Relaxed point defects in Ca2WO5 (P21/c)

Each is one defect in a periodic cell, named by the atoms that it adds and removes. Nearby atoms may have rearranged, and its site needn't be the most stable one. Unless it was free, the lattice is the bulk crystal's, which may come from another functional.

Ca in place of one W atom (Ca33O80W15, charge -1, atomic moments summing to 0.8 μB), loosely relaxed in r2SCAN:
128
Lattice="-3.811 0 -10.4533 7.4351 -10.5699 0.0016 -7.4351 -10.5699 -0.0016" pbc="T T T"
W -3.725 -15.813 -10.448
O -1.906 -15.172 -10.4
O 1.732 -11.203 -10.44
W -0.121 -10.578 -10.432
Ca -7.452 -10.489 -10.435
O -1.935 -9.896 -10.386
O -5.684 -5.898 -10.376
W -7.401 -5.179 -10.309
O -7.213 -8.162 -10.035
O -7.022 -14.2 -9.806
O 0.528 -14.152 -9.68
O 0.437 -8.927 -9.719
O -4.35 -9.201 -9.355
O -4.134 -14.377 -9.295
O -4.192 -3.843 -9.307
O -4.237 -19.675 -9.233
Ca -1.973 -18.409 -9.09
Ca -1.774 -13.126 -9.079
Ca -1.712 -7.871 -9.13
Ca -1.652 -2.482 -9.02
O -3.629 -16.889 -8.883
O -3.409 -11.616 -8.88
O -3.493 -6.371 -8.929
O -3.499 -1.045 -8.942
O -0.385 -16.538 -8.657
O -0.267 -11.392 -8.68
O -0.234 -6.063 -8.725
Ca -5.681 -12.736 -8.485
Ca 1.871 -12.666 -8.497
Ca 1.762 -7.477 -8.496
Ca -5.589 -7.439 -8.537
O -7.591 -11.527 -8.411
Ca -3.835 -15.379 -7.17
Ca -3.787 -10.117 -7.221
Ca 3.658 -10.13 -7.172
Ca -3.815 -4.826 -7.194
O -1.745 -19.301 -6.967
O -1.726 -14.046 -6.975
O -1.732 -8.741 -7.011
O -1.742 -3.482 -6.942
O 1.515 -14.246 -6.789
O -5.953 -8.953 -6.836
O 1.457 -8.989 -6.757
O -5.944 -14.265 -6.741
Ca -0.268 -10.522 -6.562
Ca -0.246 -5.214 -6.567
Ca -0.235 -15.767 -6.496
Ca -7.653 -10.527 -6.52
O 2.202 -11.748 -6.365
O 2.177 -6.48 -6.351
O -5.312 -6.444 -6.413
O -5.184 -11.758 -6.3
O -2.485 -16.868 -5.974
O -2.397 -11.605 -6.028
O -2.457 -6.296 -6.036
O -2.454 -1.03 -5.957
O -3.763 -8.586 -5.288
W -5.56 -7.952 -5.275
W -1.841 -7.899 -5.272
O -0.056 -7.239 -5.271
W -1.847 -18.47 -5.232
O -0.065 -17.813 -5.243
O -3.769 -13.893 -5.202
W -5.71 -13.182 -5.201
W -1.988 -13.242 -5.229
W 1.729 -13.193 -5.232
O -7.51 -12.553 -5.197
O -0.059 -12.542 -5.232
O 3.668 -8.604 -5.229
W 1.871 -7.967 -5.225
O -3.777 -3.345 -5.216
W -1.989 -2.676 -5.218
O -1.345 -14.844 -4.481
O -1.37 -9.532 -4.503
O -1.378 -4.279 -4.453
O -1.444 -20.106 -4.435
O -6.079 -9.383 -4.178
O -5.964 -14.696 -4.072
O 1.433 -14.674 -4.084
O 1.422 -9.408 -4.08
Ca -3.597 -10.62 -3.953
Ca -3.63 -15.954 -3.945
Ca 3.847 -10.628 -3.886
Ca -3.579 -5.359 -3.927
O 2.153 -12.175 -3.699
O -5.312 -6.883 -3.726
O 2.07 -6.905 -3.665
O -5.343 -12.168 -3.643
O -2.087 -7.068 -3.551
O -2.101 -17.667 -3.479
O -2.079 -12.399 -3.507
O -2.109 -1.845 -3.463
Ca -0.007 -16.337 -3.257
Ca -7.505 -10.998 -3.273
Ca -0.025 -11.042 -3.279
Ca -0.022 -5.743 -3.289
O -3.579 -9.572 -2.083
Ca -5.713 -13.705 -1.958
Ca 1.888 -13.676 -1.962
Ca -5.535 -8.455 -2.009
Ca 1.767 -8.439 -1.926
O -3.535 -15.151 -1.803
O 3.828 -9.776 -1.761
O -3.621 -4.657 -1.687
O -0.406 -20.05 -1.562
O -0.261 -9.566 -1.553
O -0.325 -14.822 -1.537
Ca -1.999 -8.085 -1.529
O -0.354 -4.24 -1.536
Ca -2.148 -18.619 -1.375
Ca -2.087 -13.333 -1.407
Ca -1.971 -2.608 -1.319
O 0.542 -12.032 -1.2
O 0.28 -6.746 -1.173
O 0.293 -1.426 -1.186
O 0.562 -17.265 -1.087
O -4.237 -12.593 -0.693
O 3.237 -12.24 -0.741
O 3.121 -6.94 -0.734
O -4.083 -7.193 -0.49
O -1.846 -16.562 -0.084
W -3.635 -15.913 -0.067
W 0.047 -21.055 -0.011
O -1.694 -11.507 -0.041
W -0.054 -10.69 -0.013
O -5.712 -9.75 -0.043
W 0.098 -5.264 -0.001
O 1.876 -4.652 -0.026

Ca in place of one W atom (Ca33O80W15, charge +1, atomic moments summing to 0.8 μB), loosely relaxed in r2SCAN:
128
Lattice="-3.811 0 -10.4533 7.4351 -10.5699 0.0016 -7.4351 -10.5699 -0.0016" pbc="T T T"
O -5.544 -11.423 -10.436
O -1.94 -9.931 -10.427
O -5.698 -5.891 -10.384
W -0.101 -15.74 -10.288
O -1.936 -15.221 -10.348
O -7.204 -8.209 -10.079
O -7.186 -13.917 -9.961
O 0.499 -14.183 -9.65
O 0.402 -8.903 -9.74
O -4.269 -14.391 -9.37
O -4.254 -19.646 -9.252
O -4.264 -9.153 -9.348
O -4.121 -3.82 -9.295
Ca -1.961 -18.403 -9.058
Ca -1.743 -13.085 -9.069
Ca -1.797 -7.928 -9.134
Ca -1.885 -2.536 -8.98
O -3.606 -16.874 -8.879
O -3.431 -11.625 -8.888
O -3.477 -6.349 -8.933
O -3.555 -1.003 -8.904
O -0.194 -5.91 -8.796
O -0.231 -11.369 -8.69
O -0.322 -16.611 -8.642
Ca -5.645 -12.704 -8.464
Ca 1.854 -12.663 -8.488
Ca 1.742 -7.468 -8.5
Ca -5.61 -7.437 -8.523
O -7.678 -11.513 -8.421
Ca -3.829 -15.368 -7.177
Ca -3.768 -10.109 -7.213
Ca 3.645 -10.102 -7.157
Ca -3.808 -4.836 -7.171
O -1.738 -19.307 -6.959
O -1.724 -14.048 -6.984
O -1.72 -8.73 -7.005
O -1.721 -3.489 -6.939
O -5.941 -14.236 -6.752
O 1.529 -14.243 -6.79
O -5.948 -8.966 -6.838
O 1.48 -8.973 -6.775
Ca -0.236 -10.507 -6.559
Ca -0.213 -15.769 -6.498
Ca -0.225 -5.21 -6.544
Ca -7.67 -10.483 -6.442
O -5.298 -6.457 -6.404
O 2.149 -6.458 -6.37
O -5.18 -11.739 -6.293
O 2.221 -11.743 -6.35
O -2.481 -16.869 -5.975
O -2.389 -11.601 -6.027
O -2.456 -6.294 -6.014
O -2.418 -1.035 -5.979
O -3.76 -8.597 -5.28
W -5.562 -7.959 -5.272
W -1.842 -7.895 -5.259
O -0.055 -7.241 -5.256
W -1.848 -18.468 -5.224
O -0.056 -17.822 -5.246
O -3.755 -13.886 -5.216
W -5.672 -13.184 -5.192
W -1.952 -13.24 -5.239
W 1.762 -13.195 -5.228
O -0.048 -12.55 -5.241
O -7.486 -12.546 -5.185
O 3.672 -8.594 -5.222
W 1.875 -7.949 -5.233
O -3.755 -3.326 -5.209
W -1.957 -2.672 -5.207
O -1.332 -14.843 -4.483
O -1.395 -9.535 -4.485
O -1.356 -4.278 -4.452
O -1.425 -20.11 -4.434
O -6.07 -9.4 -4.172
O -5.947 -14.684 -4.059
O 1.473 -14.686 -4.094
O 1.4 -9.398 -4.112
Ca -3.59 -15.941 -3.963
Ca -3.576 -10.657 -4.019
Ca 3.858 -10.638 -3.905
Ca -3.583 -5.359 -3.921
O 2.137 -12.17 -3.684
O -5.306 -6.904 -3.713
O 2.095 -6.898 -3.673
O -5.302 -12.173 -3.627
O -2.089 -17.664 -3.477
O -2.075 -12.405 -3.501
O -2.091 -7.081 -3.528
O -2.094 -1.844 -3.458
Ca 0.022 -16.341 -3.286
Ca -0.025 -11.039 -3.306
Ca 0.002 -5.734 -3.295
Ca -7.484 -11.031 -3.249
Ca 1.862 -13.679 -1.957
O -3.581 -9.624 -2.045
Ca 1.759 -8.481 -1.978
Ca -5.609 -8.435 -2.001
Ca -5.651 -13.699 -1.939
O -3.469 -15.118 -1.81
O 3.846 -9.777 -1.775
O -3.605 -4.659 -1.669
O -0.398 -20.079 -1.574
O -0.201 -14.835 -1.577
O -0.272 -9.563 -1.559
Ca -1.945 -8.029 -1.487
O -0.331 -4.213 -1.536
Ca -2.094 -18.624 -1.394
Ca -1.855 -13.302 -1.399
Ca -2.049 -2.663 -1.335
O 0.426 -12.062 -1.208
O 0.307 -6.749 -1.173
O 0.462 -17.319 -1.09
O 0.471 -1.401 -1.111
O 3.095 -6.966 -0.802
O 3.207 -12.245 -0.725
O -4.073 -7.217 -0.496
O -4.05 -12.929 -0.388
W 3.616 -5.381 -0.167
O -1.9 -16.504 -0.11
O 1.859 -4.679 -0.087
W 0.044 -21.04 0.001
W -0.066 -15.876 -0.006
O 5.554 -11.221 -0.046
W -0.055 -10.663 -0.011
Ca -3.728 -10.57 -0.01
W 3.714 -10.575 -0.007
O -5.716 -9.702 -0.023
W -0.059 -5.298 -0.006

Ca in place of one W atom (Ca33O80W15, charge +3, atomic moments summing to 0.9 μB), loosely relaxed in r2SCAN:
128
Lattice="-3.811 0 -10.4533 7.4351 -10.5699 0.0016 -7.4351 -10.5699 -0.0016" pbc="T T T"
W -3.71 -15.81 -10.426
O -1.893 -15.181 -10.381
W -11.122 -10.506 -10.426
O -1.973 -9.913 -10.398
O -5.674 -5.89 -10.37
W -3.694 -5.246 -10.421
O -1.94 -4.584 -10.424
W 0.031 -15.741 -10.305
O -7.206 -8.08 -10.06
Ca -7.28 -10.312 -9.994
O -7.06 -14.103 -9.851
O 0.512 -14.147 -9.68
O 0.438 -8.923 -9.737
O -4.615 -9.233 -9.482
O -4.152 -14.36 -9.316
O -4.22 -3.855 -9.287
O -4.156 -19.67 -9.231
Ca -1.633 -7.836 -9.221
Ca -1.988 -18.394 -9.051
Ca -1.779 -13.091 -9.112
O -3.617 -16.863 -8.858
O -3.429 -11.574 -8.879
O -3.476 -6.385 -8.913
Ca -1.719 -2.529 -8.876
O -3.516 -1.055 -8.889
O -0.249 -11.399 -8.711
O -0.222 -6.014 -8.747
O -0.37 -16.543 -8.649
Ca -5.67 -12.769 -8.462
Ca 1.846 -12.668 -8.498
Ca 1.8 -7.484 -8.526
Ca -5.617 -7.383 -8.49
O -7.628 -11.602 -8.301
Ca -3.851 -10.043 -7.298
Ca -3.854 -4.806 -7.188
Ca -3.836 -15.389 -7.137
Ca 3.657 -10.151 -7.142
O -1.698 -8.707 -7.061
O -1.748 -19.294 -6.928
O -1.818 -13.835 -6.899
O -1.766 -3.583 -6.895
O 1.463 -14.26 -6.786
O -5.992 -8.968 -6.813
O 1.601 -8.989 -6.817
O -5.941 -14.256 -6.732
Ca -0.06 -10.524 -6.638
Ca -0.174 -5.253 -6.574
Ca -0.234 -15.803 -6.502
O 2.144 -11.774 -6.354
Ca -7.723 -10.53 -6.42
O -5.297 -6.458 -6.364
O 2.073 -6.445 -6.366
O -5.031 -11.772 -6.183
O -2.552 -6.311 -5.984
O -2.466 -16.849 -5.94
O -2.469 -1.105 -5.92
O -2.227 -11.095 -5.771
W -2.055 -7.907 -5.395
O -3.804 -8.619 -5.348
W 1.703 -7.942 -5.252
O -0.143 -7.351 -5.315
W -2.034 -18.524 -5.183
O -0.092 -17.834 -5.198
W -5.565 -13.272 -5.175
W 1.9 -13.277 -5.223
O -7.481 -12.625 -5.227
O -0.066 -12.589 -5.187
O 3.623 -8.616 -5.155
W -5.76 -7.92 -5.249
O -3.765 -3.385 -5.195
W -1.83 -2.695 -5.189
O -3.714 -13.87 -5.128
W -1.795 -13.314 -5.077
O -1.622 -10.088 -4.823
O -1.424 -20.118 -4.417
O -1.303 -14.887 -4.423
O -1.42 -4.37 -4.415
O 1.253 -9.408 -4.177
O -5.916 -14.765 -4.053
O 1.408 -14.715 -4.088
Ca -3.884 -10.719 -4.124
O -6.015 -9.425 -4.12
Ca 3.888 -10.704 -3.86
Ca -3.588 -5.397 -3.863
Ca -3.675 -15.975 -3.84
O 2.116 -12.185 -3.699
O -5.284 -6.943 -3.683
O 2.074 -6.949 -3.692
O -5.495 -12.233 -3.601
O -2.03 -7.421 -3.564
O -2.082 -17.663 -3.454
O -2.146 -12.424 -3.478
O -2.08 -1.908 -3.439
Ca -0.009 -11.096 -3.302
Ca -0.005 -5.782 -3.276
Ca 0.028 -16.407 -3.206
Ca -7.51 -11.042 -3.205
Ca 1.878 -13.698 -1.965
O -3.437 -9.689 -2.037
Ca 1.802 -8.454 -1.952
Ca -5.691 -13.752 -1.939
Ca -5.653 -8.431 -1.942
O -3.578 -14.967 -1.793
O -3.839 -10.966 -1.789
O 3.825 -9.771 -1.775
O -3.599 -4.65 -1.683
O -0.24 -14.852 -1.563
O -0.261 -9.607 -1.611
O -0.342 -20.074 -1.527
O -0.317 -4.26 -1.534
Ca -1.907 -13.364 -1.363
Ca -2.122 -18.623 -1.349
Ca -1.745 -7.948 -1.291
Ca -1.996 -2.674 -1.304
O 0.44 -12.1 -1.21
O 0.315 -6.76 -1.142
O 0.468 -1.451 -1.087
O 0.531 -17.31 -1.045
O 3.209 -12.235 -0.758
O 3.161 -6.838 -0.809
O -4.085 -7.178 -0.547
O -1.838 -16.482 -0.099
W -0.076 -10.713 -0.05
W -3.617 -15.835 -0.049
O -1.739 -11.549 -0.037
O 5.566 -11.209 -0.035
W 3.722 -10.589 -0.009
O -5.602 -9.806 -0.013

Ca in place of one W atom (Ca33O80W15, charge +4), loosely relaxed in HSE06:
128
Lattice="-3.811 0 -10.4533 7.4351 -10.5699 0.0016 -7.4351 -10.5699 -0.0016" pbc="T T T"
W -3.727 -15.837 -10.429
O -1.876 -15.273 -10.364
O -1.913 -9.93 -10.431
O -5.641 -5.832 -10.42
W -3.673 -5.174 -10.441
W -7.393 -5.175 -10.326
W -3.791 -20.865 -10.24
O -9.553 -9.516 -10.203
O -7.096 -8.124 -10.17
Ca -7.458 -10.333 -10.04
O -7.012 -14.124 -9.876
O 0.463 -8.95 -9.754
O 0.506 -14.158 -9.691
O -4.429 -9.179 -9.459
O -4.096 -14.376 -9.321
O -4.169 -3.817 -9.283
Ca -1.67 -7.839 -9.215
Ca -1.769 -13.09 -9.109
O 3.055 -9.068 -9.111
O -3.458 -6.331 -8.966
Ca -1.863 -18.233 -8.897
O -3.654 -16.895 -8.865
O -3.435 -11.572 -8.929
Ca -1.682 -2.527 -8.91
O -3.477 -1.006 -8.923
O -0.178 -11.411 -8.769
O -0.25 -5.998 -8.75
O -0.252 -16.564 -8.648
Ca -5.667 -12.762 -8.506
Ca 1.875 -12.674 -8.536
Ca -5.568 -7.373 -8.518
Ca 1.689 -7.4 -8.456
O -7.601 -11.618 -8.332
Ca -3.824 -10.055 -7.294
Ca -3.839 -4.802 -7.186
Ca -3.844 -15.396 -7.144
O -1.726 -8.731 -7.069
Ca 3.653 -10.144 -7.05
O -1.754 -19.327 -6.908
O -1.74 -13.794 -6.891
O -1.756 -3.556 -6.903
O -5.906 -14.268 -6.796
O 1.529 -14.25 -6.788
O 1.542 -8.976 -6.779
O -5.992 -8.95 -6.849
Ca -0.075 -10.542 -6.682
Ca -0.174 -5.222 -6.564
Ca -0.166 -15.768 -6.501
Ca -7.695 -10.55 -6.46
O 2.14 -11.768 -6.383
O -5.267 -6.467 -6.366
O 2.052 -6.453 -6.327
O -5.06 -11.776 -6.236
O -2.437 -16.865 -5.982
O -2.517 -6.328 -5.992
O -2.478 -1.109 -5.911
O -2.218 -11.079 -5.748
O -3.79 -8.638 -5.354
W -1.946 -7.892 -5.401
O -7.501 -12.65 -5.271
W -5.618 -7.97 -5.278
O -0.138 -7.382 -5.281
W -1.864 -18.478 -5.194
O -0.054 -17.827 -5.23
O -3.709 -13.817 -5.171
W -5.696 -13.227 -5.247
W 1.779 -13.223 -5.225
O -0.066 -12.58 -5.17
O 3.66 -8.583 -5.166
W 1.856 -7.979 -5.222
O -3.78 -3.377 -5.171
W -1.963 -2.735 -5.192
W -1.88 -13.33 -5.069
O -1.616 -10.09 -4.838
O -1.411 -20.104 -4.415
O -1.331 -14.871 -4.411
O -1.431 -4.365 -4.416
O -6.043 -9.433 -4.179
O -5.88 -14.763 -4.143
O 1.393 -14.687 -4.109
Ca -3.888 -10.738 -4.081
O 1.315 -9.382 -4.123
Ca -3.653 -15.997 -3.889
Ca -3.61 -5.444 -3.874
Ca 3.933 -10.688 -3.834
O -5.479 -12.257 -3.659
O 2.168 -12.178 -3.716
O -5.308 -6.971 -3.69
O 2.046 -6.914 -3.678
O -2.117 -7.498 -3.564
O -2.08 -17.667 -3.472
O -2.136 -12.394 -3.472
O -2.006 -1.885 -3.457
Ca 0.005 -11.056 -3.313
Ca 0.041 -5.708 -3.309
Ca 0.048 -16.396 -3.22
Ca -7.465 -11.022 -3.245
Ca -5.552 -13.831 -2.043
Ca 1.849 -13.671 -1.979
Ca 1.817 -8.415 -1.958
Ca -5.667 -8.448 -1.888
O -3.535 -15.027 -1.813
O -4.392 -10.526 -1.829
O 3.889 -9.762 -1.778
O -3.611 -4.649 -1.693
O -0.238 -9.563 -1.598
O -0.305 -20.13 -1.489
O -0.233 -14.847 -1.541
O -0.258 -4.125 -1.528
Ca -2.112 -18.6 -1.369
Ca -1.904 -13.356 -1.376
Ca -2.136 -2.722 -1.378
Ca -1.647 -7.847 -1.319
O 0.428 -12.061 -1.221
O 0.317 -6.663 -1.195
O 0.487 -17.308 -1.074
O -6.289 -11.805 -1.068
O -4.847 -11.667 -1.131
O 3.246 -12.223 -0.799
O 3.172 -6.849 -0.784
O -4.017 -7.198 -0.557
O -1.838 -16.486 -0.073
W -3.61 -15.836 -0.053
O -1.8 -11.44 -0.092
O 5.697 -11.271 -0.1
W -0.122 -10.695 -0.059
W 3.688 -10.567 -0.041
O 1.906 -4.564 -0.01

Ca in place of one W atom (Ca33O80W15, charge +3, atomic moments summing to 0.8 μB), loosely relaxed in HSE06:
128
Lattice="-3.811 0 -10.4533 7.4351 -10.5699 0.0016 -7.4351 -10.5699 -0.0016" pbc="T T T"
W -3.698 -15.802 -10.428
O -1.894 -15.186 -10.377
W -11.109 -10.498 -10.423
O -1.969 -9.913 -10.394
O -5.678 -5.887 -10.374
W -3.685 -5.24 -10.418
O -1.944 -4.591 -10.433
W -7.395 -5.173 -10.308
O -7.196 -8.088 -10.074
Ca -7.273 -10.315 -10.003
O -7.068 -14.115 -9.843
O 0.514 -14.158 -9.676
O 0.432 -8.929 -9.74
O -4.612 -9.254 -9.475
O -4.148 -14.38 -9.305
O -4.223 -3.877 -9.275
O -4.15 -19.689 -9.217
Ca -1.622 -7.841 -9.212
Ca -1.774 -13.082 -9.092
Ca -1.983 -18.395 -9.033
O -3.626 -16.879 -8.879
O -3.419 -11.569 -8.887
O -3.481 -6.396 -8.935
O -3.516 -1.062 -8.903
O -0.229 -6.01 -8.756
Ca -1.707 -2.522 -8.847
O -0.371 -16.545 -8.662
O -0.247 -11.395 -8.716
Ca -5.68 -12.78 -8.467
Ca 1.85 -12.679 -8.502
Ca 1.807 -7.511 -8.523
Ca -5.609 -7.397 -8.502
O -7.611 -11.596 -8.318
Ca -3.852 -10.052 -7.296
Ca -3.858 -4.821 -7.187
Ca -3.848 -15.419 -7.139
Ca 3.644 -10.172 -7.137
O -1.694 -8.698 -7.054
O -1.757 -19.297 -6.919
O -1.822 -13.829 -6.888
O -1.768 -3.583 -6.883
O 1.466 -14.271 -6.764
O -5.983 -8.975 -6.802
O 1.603 -9.001 -6.797
O -5.947 -14.259 -6.72
Ca -0.068 -10.524 -6.651
Ca -0.176 -5.255 -6.589
Ca -0.239 -15.809 -6.523
O 2.134 -11.795 -6.365
Ca -7.724 -10.534 -6.434
O -5.297 -6.476 -6.377
O 2.058 -6.463 -6.371
O -5.031 -11.787 -6.186
O -2.553 -6.315 -5.987
O -2.468 -16.864 -5.945
O -2.465 -1.123 -5.918
O -2.223 -11.079 -5.761
O -3.801 -8.62 -5.352
W -2.069 -7.905 -5.398
W -5.772 -7.915 -5.257
O -0.146 -7.357 -5.32
W -2.051 -18.528 -5.186
O -0.095 -17.835 -5.205
W -5.546 -13.279 -5.177
W 1.911 -13.284 -5.219
O -7.477 -12.637 -5.234
O -0.067 -12.59 -5.183
O 3.615 -8.61 -5.152
W 1.685 -7.94 -5.247
O -3.763 -3.386 -5.188
W -1.813 -2.697 -5.182
O -3.713 -13.873 -5.128
W -1.779 -13.318 -5.077
O -1.623 -10.095 -4.84
O -1.43 -20.112 -4.424
O -1.3 -14.885 -4.426
O -1.426 -4.364 -4.407
O 1.253 -9.386 -4.158
O 1.407 -14.692 -4.077
Ca -3.889 -10.719 -4.124
O -6.002 -9.408 -4.119
O -5.91 -14.753 -4.042
Ca -3.676 -15.98 -3.819
Ca 3.892 -10.71 -3.843
Ca -3.582 -5.397 -3.848
O 2.112 -12.175 -3.713
O -5.286 -6.934 -3.704
O 2.067 -6.943 -3.7
O -5.508 -12.232 -3.617
O -2.025 -7.424 -3.579
O -2.083 -17.673 -3.465
O -2.154 -12.431 -3.492
O -2.07 -1.909 -3.442
Ca -0.01 -11.078 -3.305
Ca 0.003 -5.756 -3.276
Ca 0.029 -16.387 -3.208
Ca -7.497 -11.018 -3.206
Ca 1.869 -13.671 -1.963
O -3.443 -9.707 -2.047
Ca -5.701 -13.739 -1.939
Ca -5.658 -8.401 -1.938
Ca 1.799 -8.445 -1.946
O -3.59 -14.97 -1.782
O -3.83 -10.951 -1.79
O 3.82 -9.77 -1.765
O -3.613 -4.655 -1.672
O -0.252 -9.596 -1.592
O -0.338 -20.066 -1.512
O -0.249 -14.84 -1.547
O -0.315 -4.249 -1.52
Ca -2.128 -18.63 -1.365
Ca -1.923 -13.361 -1.369
Ca -1.729 -7.937 -1.304
Ca -1.994 -2.659 -1.308
O 0.439 -12.076 -1.219
O 0.289 -6.742 -1.152
O 0.527 -17.285 -1.062
O 0.462 -1.425 -1.096
O 3.213 -12.226 -0.757
O 3.161 -6.828 -0.803
O -4.067 -7.193 -0.529
O -1.838 -16.473 -0.1
W -3.601 -15.838 -0.047
O -1.735 -11.555 -0.037
O 5.562 -11.2 -0.035
W -0.073 -10.714 -0.047
W 3.72 -10.593 -0.008
O -5.602 -9.792 -0.01

Ca in place of one W atom (Ca33O80W15, charge +2), loosely relaxed in HSE06:
128
Lattice="-3.811 0 -10.4533 7.4351 -10.5699 0.0016 -7.4351 -10.5699 -0.0016" pbc="T T T"
O -1.913 -15.29 -10.386
W -3.983 -10.633 -10.445
W -0.073 -15.785 -10.33
O -5.677 -11.257 -10.299
W 3.612 -10.656 -10.272
O -7.235 -8.253 -10.154
O -7.069 -13.973 -9.896
O 0.544 -8.978 -9.768
O 0.471 -14.223 -9.682
O -4.092 -19.662 -9.325
O -4.161 -14.437 -9.316
O -4.098 -9.139 -9.293
O -4.15 -3.858 -9.301
O -9.35 -10.09 -9.246
Ca -1.79 -7.899 -9.096
Ca -2.029 -2.586 -9.101
Ca -1.735 -13.114 -9.047
O -3.464 -6.344 -8.992
Ca -1.809 -18.389 -8.906
O -3.544 -16.924 -8.903
O -3.423 -11.642 -8.945
O -0.159 -11.375 -8.757
O -0.187 -5.982 -8.788
O -0.26 -16.625 -8.67
O -3.785 -1.156 -8.741
O -8.464 -11.058 -8.612
Ca -5.582 -7.49 -8.625
Ca -5.485 -12.819 -8.487
Ca 1.817 -7.513 -8.503
Ca 1.747 -12.78 -8.429
Ca -3.801 -15.432 -7.153
Ca -3.747 -10.132 -7.214
Ca -3.85 -4.856 -7.198
Ca 3.715 -10.122 -7.127
O -1.716 -14.046 -6.974
O -1.659 -8.731 -7.012
O -1.703 -3.39 -6.967
O -5.963 -8.978 -6.901
O -1.691 -19.252 -6.818
O -5.938 -14.258 -6.761
O 1.596 -9 -6.772
O 1.501 -14.263 -6.702
Ca -0.192 -10.484 -6.585
Ca -0.274 -5.2 -6.593
Ca -0.239 -15.784 -6.516
O -5.337 -6.475 -6.537
O -5.174 -11.782 -6.362
Ca -7.724 -10.438 -6.444
O 2.163 -6.481 -6.414
O 2.216 -11.757 -6.306
O -2.339 -11.597 -6.06
O -2.435 -6.278 -6.096
O -2.492 -16.86 -5.887
O -2.416 -0.975 -5.882
O -3.789 -8.555 -5.362
W -5.728 -7.896 -5.358
W -1.994 -7.912 -5.296
O -0.072 -7.236 -5.292
O -0.078 -17.795 -5.23
O -3.754 -13.868 -5.227
W -5.71 -13.183 -5.219
W -1.981 -13.225 -5.237
W 1.724 -13.154 -5.185
O -7.475 -12.518 -5.241
O -0.054 -12.519 -5.208
W 1.722 -7.889 -5.244
O -3.748 -3.288 -5.208
W -1.98 -2.659 -5.232
W -1.998 -18.491 -5.112
O 3.663 -8.592 -5.128
O -1.316 -14.794 -4.476
O -1.432 -9.478 -4.47
O -1.351 -4.245 -4.486
O -1.393 -20.068 -4.3
O -6.094 -9.378 -4.276
O -5.923 -14.66 -4.077
Ca -3.646 -10.613 -4.06
O 1.339 -9.342 -4.116
O 1.528 -14.637 -4.016
Ca -3.554 -15.922 -3.92
Ca 3.907 -10.676 -3.873
Ca -3.599 -5.311 -3.941
O -5.269 -6.873 -3.832
O -5.336 -12.172 -3.655
O 2.124 -12.133 -3.65
O 2.135 -6.873 -3.715
O -2.084 -7.01 -3.611
O -2.122 -12.385 -3.515
O -2.006 -1.85 -3.455
O -2.021 -17.617 -3.4
Ca 0.034 -16.265 -3.3
Ca -0.066 -10.982 -3.307
Ca -0.009 -5.677 -3.324
Ca -7.403 -11.004 -3.243
O -3.749 -9.592 -2.172
Ca -5.567 -8.328 -2.143
Ca 1.77 -8.418 -2.019
Ca -5.52 -13.718 -1.943
Ca 1.811 -13.624 -1.934
O -3.453 -15.131 -1.768
O 3.963 -9.79 -1.772
Ca -2.123 -8.149 -1.684
O -3.604 -4.672 -1.695
O -0.211 -14.816 -1.525
O -0.291 -9.517 -1.51
O -0.248 -4.107 -1.521
O 0.008 -20.171 -1.429
Ca -1.848 -18.725 -1.395
Ca -1.865 -13.308 -1.432
Ca -2.158 -2.775 -1.416
O 0.42 -17.308 -1.158
O 0.304 -12.021 -1.193
O 0.371 -6.668 -1.241
O 3.258 -12.228 -0.76
O 3.134 -6.99 -0.785
O -6.307 -11.831 -0.737
O -4.106 -7.247 -0.509
O -3.946 -13.025 -0.293
Ca -3.986 -10.685 -0.318
O 5.721 -11.319 -0.18
O -1.865 -16.521 -0.064
W 3.659 -5.431 -0.137
O 1.907 -4.684 -0.051
W -0.022 -15.911 -0.004
W 3.64 -10.535 -0.045
O 1.913 -9.907 -0.016
O -1.868 -5.897 -0.022
W -0.028 -5.295 -0.047
